Relaxed structures from a DFT study of Ti(NH3)CpCl2 adsorbed on N/Ti-terminated TiN(100)

They can include metastable forms and reference structures, such as a clean host or a free molecule. Learned potentials proposed many of the starting structures, and made any amorphous part.

A slab (C5Cl2H8N49Ti49), relaxed in rev-vdW-DF2 with the first 48 atoms held:
113
Lattice="10.7848 0 0 -4.148 9.9552 0 0 0 25" pbc="T T F"
N 0.01 0 6
Ti 2.084 0.415 6
N 4.158 0.83 6
Ti 6.232 1.244 6
N 8.306 1.659 6
Ti -0.405 2.074 6
N 1.669 2.489 6
Ti 3.743 2.904 6
N 5.817 3.318 6
Ti 7.891 3.733 6
N -0.82 4.148 6
Ti 1.254 4.563 6
N 3.328 4.978 6
Ti 5.402 5.392 6
N 7.476 5.807 6
Ti -1.234 6.222 6
N 0.84 6.637 6
Ti 2.914 7.052 6
N 4.988 7.466 6
Ti 7.062 7.881 6
N -1.649 8.296 6
Ti 0.425 8.711 6
N 2.499 9.126 6
Ti 4.573 9.54 6
Ti 0.01 0 8.115
N 2.084 0.415 8.115
Ti 4.158 0.83 8.115
N 6.232 1.244 8.115
Ti 8.306 1.659 8.115
N -0.405 2.074 8.115
Ti 1.669 2.489 8.115
N 3.743 2.904 8.115
Ti 5.817 3.318 8.115
N 7.891 3.733 8.115
Ti -0.82 4.148 8.115
N 1.254 4.563 8.115
Ti 3.328 4.978 8.115
N 5.402 5.392 8.115
Ti 7.476 5.807 8.115
N -1.234 6.222 8.115
Ti 0.84 6.637 8.115
N 2.914 7.052 8.115
Ti 4.988 7.466 8.115
N 7.062 7.881 8.115
Ti -1.649 8.296 8.115
N 0.425 8.711 8.115
Ti 2.499 9.126 8.115
N 4.573 9.54 8.115
Ti 2.082 0.42 10.199
N 4.161 0.829 10.232
Ti 6.231 1.256 10.206
N 8.311 1.66 10.239
Ti -0.389 2.099 10.237
Ti 3.714 2.93 10.236
N 5.817 3.32 10.241
Ti 7.914 3.737 10.223
Ti 5.378 5.379 10.223
N 7.478 5.804 10.24
Ti -1.197 6.199 10.23
Ti 2.892 7.018 10.231
N 4.982 7.462 10.238
Ti 7.065 7.873 10.207
N -1.648 8.287 10.229
Ti 0.429 8.683 10.218
N 2.501 9.123 10.232
Ti 4.574 9.541 10.209
N -4.14 9.954 10.232
N 1.668 2.499 10.256
N -0.809 4.148 10.263
N 3.318 4.975 10.264
N 0.843 6.623 10.261
Ti 1.256 4.564 10.363
Ti 4.183 0.823 12.209
Ti 8.307 1.652 12.229
Ti 5.823 3.31 12.228
Ti 7.466 5.811 12.224
Ti 4.993 7.472 12.225
Ti -1.671 8.289 12.204
Ti 2.52 9.139 12.212
Ti 6.626 9.933 12.216
N 2.087 0.38 12.329
Ti 1.684 2.403 12.322
N -1.249 6.24 12.347
N 2.92 7.08 12.349
N 0.421 8.737 12.349
N 6.237 1.243 12.377
N -0.42 2.036 12.38
N 3.771 2.876 12.379
N 7.874 3.729 12.356
Ti -0.855 4.146 12.353
Ti 3.363 4.992 12.354
N 5.42 5.397 12.355
Ti 0.828 6.706 12.361
N 7.059 7.878 12.378
N 4.572 9.537 12.378
N 1.262 4.531 12.547
H 2.03 0.762 14.503
Ti 1.416 3.789 14.63
N 0.74 7.085 14.618
H 0.542 8.084 14.731
Cl -0.939 4.374 14.882
Cl 3.351 5.254 14.88
H -0.005 6.55 15.08
H 1.626 6.871 15.092
C 1.869 1.572 15.205
H 3.93 2.385 15.544
H -0.342 1.511 15.566
C 0.635 1.907 15.832
C 2.878 2.365 15.821
C 0.892 2.877 16.838
C 2.27 3.158 16.831
H 2.774 3.897 17.448
H 0.144 3.361 17.46

A slab (C5Cl2H8N49Ti49), relaxed in rev-vdW-DF2 with the first 48 atoms held:
113
Lattice="10.7848 0 0 -4.148 9.9552 0 0 0 25" pbc="T T F"
N 0.01 0 6
Ti 2.084 0.415 6
N 4.158 0.83 6
Ti 6.232 1.244 6
N 8.306 1.659 6
Ti -0.405 2.074 6
N 1.669 2.489 6
Ti 3.743 2.904 6
N 5.817 3.318 6
Ti 7.891 3.733 6
N -0.82 4.148 6
Ti 1.254 4.563 6
N 3.328 4.978 6
Ti 5.402 5.392 6
N 7.476 5.807 6
Ti -1.234 6.222 6
N 0.84 6.637 6
Ti 2.914 7.052 6
N 4.988 7.466 6
Ti 7.062 7.881 6
N -1.649 8.296 6
Ti 0.425 8.711 6
N 2.499 9.126 6
Ti 4.573 9.54 6
Ti 0.01 0 8.115
N 2.084 0.415 8.115
Ti 4.158 0.83 8.115
N 6.232 1.244 8.115
Ti 8.306 1.659 8.115
N -0.405 2.074 8.115
Ti 1.669 2.489 8.115
N 3.743 2.904 8.115
Ti 5.817 3.318 8.115
N 7.891 3.733 8.115
Ti -0.82 4.148 8.115
N 1.254 4.563 8.115
Ti 3.328 4.978 8.115
N 5.402 5.392 8.115
Ti 7.476 5.807 8.115
N -1.234 6.222 8.115
Ti 0.84 6.637 8.115
N 2.914 7.052 8.115
Ti 4.988 7.466 8.115
N 7.062 7.881 8.115
Ti -1.649 8.296 8.115
N 0.425 8.711 8.115
Ti 2.499 9.126 8.115
N 4.573 9.54 8.115
Ti 2.084 0.417 10.213
N 4.163 0.831 10.235
Ti 6.258 1.227 10.235
Ti -0.425 2.066 10.217
N 1.666 2.489 10.234
Ti 3.747 2.899 10.207
N 5.818 3.318 10.24
Ti 7.892 3.716 10.213
N -0.82 4.148 10.234
Ti 1.254 4.559 10.211
N 3.327 4.98 10.239
Ti 5.399 5.416 10.213
N 7.474 5.806 10.236
Ti -1.241 6.22 10.21
N 0.842 6.636 10.235
Ti 2.935 7.073 10.234
Ti 7.03 7.886 10.215
N -1.652 8.296 10.235
Ti 0.439 8.718 10.212
N 8.305 1.651 10.264
N 4.985 7.475 10.262
N 2.507 9.126 10.28
N 6.636 9.954 10.259
Ti 4.555 9.535 10.381
Ti 4.144 0.848 12.22
Ti 1.673 2.503 12.22
Ti 5.808 3.323 12.222
Ti -0.814 4.155 12.224
Ti 3.321 4.969 12.226
Ti 7.487 5.806 12.22
Ti 0.832 6.612 12.218
Ti -1.649 8.286 12.214
Ti 0.047 0.012 12.252
N -0.377 2.085 12.331
N 7.885 3.763 12.326
N 5.407 5.363 12.326
N 7.09 7.886 12.333
N 0.397 8.703 12.339
Ti 2.455 9.113 12.342
N 2.083 0.416 12.395
N 6.204 1.26 12.381
Ti 8.305 1.712 12.364
N 3.74 2.906 12.379
N 1.253 4.559 12.381
N -1.234 6.223 12.38
N 2.893 7.024 12.382
Ti 5.003 7.418 12.364
N 4.582 9.545 12.518
H 1.212 8.88 14.315
Ti 4.319 9.495 14.652
Cl 8.637 2.05 14.813
Cl 5.412 7.225 14.813
C 2.006 9.04 15.047
H 0.218 0.883 15.075
H -3.609 9.189 15.051
N 6.496 9.909 15.325
H 6.062 1.286 15.412
H 2.748 6.97 15.433
C 6.444 0.312 15.7
C 2.735 8.019 15.712
H 6.447 9.882 16.349
C 7.351 0.047 16.759
C 3.474 8.616 16.766
H 7.785 0.794 17.42
H 4.157 8.094 17.432

A slab (C5Cl2H8N49Ti49), relaxed in rev-vdW-DF2 with the first 48 atoms held:
113
Lattice="10.7848 0 0 -4.148 9.9552 0 0 0 25" pbc="T T F"
N 0.01 0 6
Ti 2.084 0.415 6
N 4.158 0.83 6
Ti 6.232 1.244 6
N 8.306 1.659 6
Ti -0.405 2.074 6
N 1.669 2.489 6
Ti 3.743 2.904 6
N 5.817 3.318 6
Ti 7.891 3.733 6
N -0.82 4.148 6
Ti 1.254 4.563 6
N 3.328 4.978 6
Ti 5.402 5.392 6
N 7.476 5.807 6
Ti -1.234 6.222 6
N 0.84 6.637 6
Ti 2.914 7.052 6
N 4.988 7.466 6
Ti 7.062 7.881 6
N -1.649 8.296 6
Ti 0.425 8.711 6
N 2.499 9.126 6
Ti 4.573 9.54 6
Ti 0.01 0 8.115
N 2.084 0.415 8.115
Ti 4.158 0.83 8.115
N 6.232 1.244 8.115
Ti 8.306 1.659 8.115
N -0.405 2.074 8.115
Ti 1.669 2.489 8.115
N 3.743 2.904 8.115
Ti 5.817 3.318 8.115
N 7.891 3.733 8.115
Ti -0.82 4.148 8.115
N 1.254 4.563 8.115
Ti 3.328 4.978 8.115
N 5.402 5.392 8.115
Ti 7.476 5.807 8.115
N -1.234 6.222 8.115
Ti 0.84 6.637 8.115
N 2.914 7.052 8.115
Ti 4.988 7.466 8.115
N 7.062 7.881 8.115
Ti -1.649 8.296 8.115
N 0.425 8.711 8.115
Ti 2.499 9.126 8.115
N 4.573 9.54 8.115
Ti 2.081 0.412 10.211
N 4.156 0.831 10.235
Ti 6.233 1.26 10.212
N 8.306 1.665 10.235
Ti -0.411 2.076 10.207
N 1.672 2.489 10.239
Ti 3.755 2.932 10.234
Ti 7.865 3.75 10.235
N -0.82 4.149 10.24
Ti 1.278 4.569 10.213
Ti -1.25 6.216 10.213
N 0.839 6.635 10.236
Ti 2.929 7.024 10.216
Ti 7.062 7.86 10.217
N -1.649 8.295 10.234
Ti 0.425 8.704 10.21
N 2.5 9.123 10.235
Ti 4.575 9.541 10.213
N -4.137 9.953 10.234
N 5.815 3.327 10.279
N 3.338 4.978 10.262
N 7.469 5.803 10.264
N 4.991 7.456 10.259
Ti 5.404 5.375 10.38
Ti 0.021 0.01 12.22
Ti 4.138 0.813 12.218
Ti 8.328 1.654 12.22
Ti 1.664 2.478 12.226
Ti -0.811 4.141 12.221
Ti 0.834 6.646 12.22
Ti -1.645 8.304 12.224
Ti 2.489 9.122 12.214
N 6.236 1.217 12.339
Ti 5.822 3.273 12.34
N 1.226 4.556 12.326
N -1.204 6.228 12.326
N 2.907 7.079 12.335
Ti 4.985 7.505 12.251
N 7.061 7.912 12.329
N 2.082 0.412 12.382
N -0.401 2.073 12.379
N 3.726 2.875 12.381
N 7.917 3.714 12.381
Ti 3.279 4.973 12.364
Ti 7.526 5.827 12.363
N 0.426 8.712 12.38
N 4.574 9.54 12.395
N 5.404 5.403 12.518
H 6.066 2.031 14.319
Ti 5.464 5.141 14.651
Cl 2.948 5.265 14.814
Cl 7.71 6.276 14.811
H 4.069 7.657 15.029
C 5.925 2.83 15.051
H 5.713 8.003 15.071
N 4.994 7.311 15.314
H 8.002 3.585 15.373
H 3.737 2.728 15.477
C 4.716 3.118 15.736
C 6.962 3.568 15.681
H 4.976 7.257 16.338
C 6.391 4.31 16.748
C 5.005 4.034 16.78
H 6.927 4.999 17.396
H 4.275 4.47 17.459

A slab (C5Cl2H8N49Ti49), relaxed in rev-vdW-DF2 with the first 48 atoms held:
113
Lattice="10.7848 0 0 -4.148 9.9552 0 0 0 25" pbc="T T F"
N 0.01 0 6
Ti 2.084 0.415 6
N 4.158 0.83 6
Ti 6.232 1.244 6
N 8.306 1.659 6
Ti -0.405 2.074 6
N 1.669 2.489 6
Ti 3.743 2.904 6
N 5.817 3.318 6
Ti 7.891 3.733 6
N -0.82 4.148 6
Ti 1.254 4.563 6
N 3.328 4.978 6
Ti 5.402 5.392 6
N 7.476 5.807 6
Ti -1.234 6.222 6
N 0.84 6.637 6
Ti 2.914 7.052 6
N 4.988 7.466 6
Ti 7.062 7.881 6
N -1.649 8.296 6
Ti 0.425 8.711 6
N 2.499 9.126 6
Ti 4.573 9.54 6
Ti 0.01 0 8.115
N 2.084 0.415 8.115
Ti 4.158 0.83 8.115
N 6.232 1.244 8.115
Ti 8.306 1.659 8.115
N -0.405 2.074 8.115
Ti 1.669 2.489 8.115
N 3.743 2.904 8.115
Ti 5.817 3.318 8.115
N 7.891 3.733 8.115
Ti -0.82 4.148 8.115
N 1.254 4.563 8.115
Ti 3.328 4.978 8.115
N 5.402 5.392 8.115
Ti 7.476 5.807 8.115
N -1.234 6.222 8.115
Ti 0.84 6.637 8.115
N 2.914 7.052 8.115
Ti 4.988 7.466 8.115
N 7.062 7.881 8.115
Ti -1.649 8.296 8.115
N 0.425 8.711 8.115
Ti 2.499 9.126 8.115
N 4.573 9.54 8.115
Ti 2.053 0.419 10.215
N 4.156 0.829 10.235
Ti 6.247 1.252 10.212
Ti 3.743 2.906 10.213
N 5.823 3.32 10.235
Ti 7.917 3.715 10.235
Ti 1.235 4.555 10.217
N 3.326 4.978 10.234
Ti 5.406 5.388 10.207
N 7.477 5.807 10.24
Ti -1.233 6.205 10.213
N 0.839 6.636 10.234
Ti 2.913 7.048 10.211
N 4.986 7.469 10.239
Ti 7.058 7.905 10.213
N -1.651 8.294 10.236
Ti 0.418 8.708 10.21
N 2.501 9.124 10.235
Ti 4.594 9.562 10.234
N 0.007 0.009 10.262
N 8.315 1.66 10.279
N 1.658 2.488 10.259
N -0.82 4.14 10.264
Ti -0.422 2.068 10.38
Ti 4.159 0.819 12.214
Ti 5.803 3.337 12.22
Ti 3.333 4.991 12.22
Ti 7.467 5.812 12.222
Ti 0.846 6.644 12.224
Ti 4.98 7.457 12.225
Ti -1.638 8.294 12.22
Ti 2.491 9.101 12.218
N 2.113 0.419 12.332
N 6.205 1.237 12.339
Ti 8.263 1.647 12.34
Ti 1.706 2.5 12.251
N 1.282 4.574 12.331
N -1.24 6.251 12.326
N 7.067 7.852 12.326
N 3.742 2.905 12.395
N 7.863 3.749 12.381
Ti -0.821 4.2 12.364
N 5.4 5.395 12.379
N 2.912 7.048 12.381
N 0.425 8.712 12.38
N 4.553 9.513 12.382
Ti -4.122 9.907 12.363
N -0.396 2.078 12.518
H 7.016 1.429 14.319
Ti -0.658 2.025 14.652
Cl -0.494 4.536 14.814
Cl -3.707 9.713 14.812
C 7.813 1.577 15.051
H 2.199 1.724 15.054
H 1.879 3.373 15.062
N 1.52 2.446 15.32
H 7.729 3.775 15.439
H 4.401 9.456 15.411
C 8.54 0.546 15.702
C 8.109 2.796 15.716
H 1.47 2.432 16.345
C 9.284 1.129 16.76
C 9.019 2.517 16.769
H 9.967 0.598 17.419
H -1.327 3.255 17.437

A slab (C5Cl2H8N49Ti49), relaxed in rev-vdW-DF2 with the first 48 atoms held:
113
Lattice="10.7848 0 0 -4.148 9.9552 0 0 0 25" pbc="T T F"
N 0.01 0 6
Ti 2.084 0.415 6
N 4.158 0.83 6
Ti 6.232 1.244 6
N 8.306 1.659 6
Ti -0.405 2.074 6
N 1.669 2.489 6
Ti 3.743 2.904 6
N 5.817 3.318 6
Ti 7.891 3.733 6
N -0.82 4.148 6
Ti 1.254 4.563 6
N 3.328 4.978 6
Ti 5.402 5.392 6
N 7.476 5.807 6
Ti -1.234 6.222 6
N 0.84 6.637 6
Ti 2.914 7.052 6
N 4.988 7.466 6
Ti 7.062 7.881 6
N -1.649 8.296 6
Ti 0.425 8.711 6
N 2.499 9.126 6
Ti 4.573 9.54 6
Ti 0.01 0 8.115
N 2.084 0.415 8.115
Ti 4.158 0.83 8.115
N 6.232 1.244 8.115
Ti 8.306 1.659 8.115
N -0.405 2.074 8.115
Ti 1.669 2.489 8.115
N 3.743 2.904 8.115
Ti 5.817 3.318 8.115
N 7.891 3.733 8.115
Ti -0.82 4.148 8.115
N 1.254 4.563 8.115
Ti 3.328 4.978 8.115
N 5.402 5.392 8.115
Ti 7.476 5.807 8.115
N -1.234 6.222 8.115
Ti 0.84 6.637 8.115
N 2.914 7.052 8.115
Ti 4.988 7.466 8.115
N 7.062 7.881 8.115
Ti -1.649 8.296 8.115
N 0.425 8.711 8.115
Ti 2.499 9.126 8.115
N 4.573 9.54 8.115
Ti 2.086 0.389 10.213
N 4.16 0.824 10.242
Ti 6.234 1.247 10.209
N 8.305 1.659 10.234
Ti -0.411 2.078 10.221
N 1.668 2.487 10.237
Ti 3.742 2.912 10.209
N 5.817 3.318 10.233
Ti 7.895 3.74 10.22
Ti 1.238 4.587 10.213
N 3.325 4.978 10.236
Ti 5.408 5.388 10.221
Ti 2.889 7.044 10.213
N 4.986 7.465 10.238
Ti 7.09 7.875 10.213
Ti 0.403 8.677 10.249
N 2.493 9.125 10.242
Ti 4.58 9.543 10.209
N -4.137 9.953 10.236
N -0.821 4.16 10.265
N 7.487 5.81 10.265
N 0.833 6.635 10.265
N -1.649 8.29 10.265
Ti -1.22 6.244 10.369
Ti 10.782 0.004 12.224
Ti 4.162 0.836 12.228
Ti 8.296 1.646 12.221
Ti 1.676 2.485 12.217
Ti 5.809 3.304 12.22
Ti 3.337 4.967 12.224
Ti 4.981 7.471 12.218
Ti 2.503 9.132 12.228
N 2.08 0.448 12.318
N 7.878 3.713 12.348
Ti -0.815 4.111 12.284
N 1.263 4.528 12.295
Ti 7.44 5.797 12.285
N 2.945 7.061 12.32
N 7.026 7.876 12.295
N 6.232 1.245 12.38
N -0.408 2.071 12.396
N 3.74 2.898 12.381
N 5.4 5.388 12.395
Ti 0.889 6.631 12.361
Ti -1.674 8.34 12.361
N 0.442 8.737 12.417
N 4.569 9.535 12.381
N -1.237 6.218 12.554
H 6.994 4.875 14.537
H 9.271 3.354 14.553
Ti -1.098 6.439 14.738
Cl 1.35 6.08 14.768
Cl -2.354 8.571 14.764
C -1.712 4.233 15.168
C 7.877 5.034 15.157
H 0.39 8.65 15.537
N -0.053 7.994 16.189
C -0.943 4.628 16.297
C 7.937 5.904 16.281
H 7.193 6.652 16.539
H 0.028 4.228 16.57
H 0.692 7.598 16.767
H -0.701 8.538 16.765
C -1.648 5.645 16.98
H -1.305 6.168 17.871
